Relaxed structures: In(101) on MgTiO3(0001) (ilmenite structure)

The metal film is strained to fit the substrate, and the learned potential PET-MAD placed it. DFT then relaxed the substrate's upper half and the film's two nearest planes, with the rest of the film rigid.

The strained film alone (28 In atoms), relaxed in r2SCAN+rVV10:
28
Lattice="-7.5649 4.3676 0 -7.5649 -4.3676 0 0 0 29.5331" pbc="T T F"
In -4.441 -2.27 15.825
In -10.917 -1.025 15.822
In -14.164 -0.414 15.824
In -2.262 0.228 15.827
In -5.522 0.829 15.822
In -8.77 1.46 15.819
In -7.647 -1.668 15.866
In -6.218 -2.917 18.48
In -9.479 -2.287 18.502
In -4.056 -0.422 18.471
In -7.291 0.226 18.496
In -10.538 0.834 18.471
In -5.134 2.704 18.469
In -8.38 3.33 18.473
In -7.962 -3.388 21.073
In -5.801 -0.893 21.073
In -9.043 -0.269 21.073
In -12.285 0.355 21.073
In -3.639 1.603 21.073
In -6.882 2.227 21.073
In -10.124 2.851 21.073
In -4.395 -2.322 23.772
In -7.637 -1.698 23.772
In -10.879 -1.075 23.772
In -14.121 -0.451 23.772
In -2.234 0.173 23.772
In -5.476 0.797 23.772
In -8.718 1.421 23.772

The substrate's slab alone (12 Mg, 36 O and 12 Ti atoms), relaxed in r2SCAN+rVV10:
60
Lattice="-7.5649 4.3676 0 -7.5649 -4.3676 0 0 0 29.5331" pbc="T T F"
Mg -12.611 1.453 5.5
Mg -7.568 1.453 5.5
Mg -2.524 1.453 5.5
O -6.908 -2.867 5.789
O -9.117 -1.325 5.79
O -4.074 -1.325 5.79
O -11.72 -0.183 5.789
O -6.676 -0.183 5.789
O -1.633 -0.183 5.789
O -9.43 1.501 5.789
O -4.386 1.501 5.789
O -6.596 3.042 5.79
Ti -10.089 -0.002 6.62
Ti -5.045 -0.002 6.62
Ti -7.567 4.366 6.62
Ti -7.566 -1.457 7.114
Ti -2.523 -1.457 7.114
Ti -5.045 2.91 7.114
O -8.286 -2.975 7.987
O -10.935 -1.322 7.987
O -5.892 -1.322 7.987
O -13.564 -0.074 7.987
O -8.52 -0.074 7.987
O -3.477 -0.074 7.987
O -10.808 1.392 7.987
O -5.765 1.392 7.987
O -8.414 3.046 7.987
Mg -5.043 -2.912 8.915
Mg -7.565 1.456 8.915
Mg -2.522 1.456 8.915
Mg -10.087 0 9.464
Mg -5.044 0 9.464
Mg -0.001 0 9.464
O -6.613 -2.841 10.415
O -9.242 -1.589 10.414
O -4.199 -1.589 10.414
O -11.886 0.061 10.415
O -6.843 0.061 10.415
O -1.799 0.061 10.415
O -9.135 1.526 10.415
O -4.091 1.526 10.415
O -6.72 2.779 10.414
Ti -7.566 -1.456 11.287
Ti -2.523 -1.456 11.287
Ti -5.044 2.911 11.287
Ti -5.044 -2.912 11.784
Ti -7.566 1.455 11.784
Ti -2.523 1.455 11.784
O -8.456 -2.732 12.611
O -11.06 -1.59 12.611
O -6.017 -1.59 12.611
O -13.268 -0.048 12.611
O -8.225 -0.048 12.611
O -3.182 -0.048 12.611
O -10.978 1.636 12.611
O -5.935 1.636 12.611
O -8.538 2.777 12.611
Mg -10.088 -0.001 12.899
Mg -5.045 -0.001 12.899
Mg -0.001 -0.001 12.899

The strained film alone (28 In atoms), relaxed in r2SCAN+rVV10:
28
Lattice="-7.5649 4.3676 0 -7.5649 -4.3676 0 0 0 29.5331" pbc="T T F"
In -4.081 -2.064 15.176
In -7.323 -1.44 15.176
In -10.565 -0.816 15.176
In -13.807 -0.192 15.176
In -1.92 0.432 15.176
In -5.162 1.056 15.176
In -8.404 1.68 15.176
In -5.934 -2.817 17.846
In -9.176 -2.193 17.846
In -3.773 -0.321 17.846
In -7.015 0.303 17.846
In -10.257 0.927 17.846
In -4.853 2.798 17.846
In -8.095 3.422 17.846
In -7.731 -3.579 20.459
In -5.57 -1.083 20.459
In -8.812 -0.459 20.459
In -12.054 0.165 20.459
In -3.408 1.413 20.459
In -6.651 2.037 20.459
In -9.893 2.661 20.459
In -7.406 -1.889 23.159
In -10.648 -1.265 23.159
In -13.89 -0.641 23.159
In -2.003 -0.017 23.159
In -5.245 0.607 23.159
In -8.487 1.231 23.159
In -11.729 1.855 23.159
